Relaxed crystal structures

Li2InAlSe4 (I-4), relaxed in r2SCAN:
{"group": "I-4", "cell": {"a": 5.929, "c": 11.253}, "sites": [["Li", "2a", 0, 0, 0], ["Li", "2c", 0, 0.5, 0.25], ["In", "2b", 0, 0, 0.5], ["Al", "2d", 0, 0.5, 0.75], ["Se", "8g", 0.2416, 0.2666, 0.6318]]}
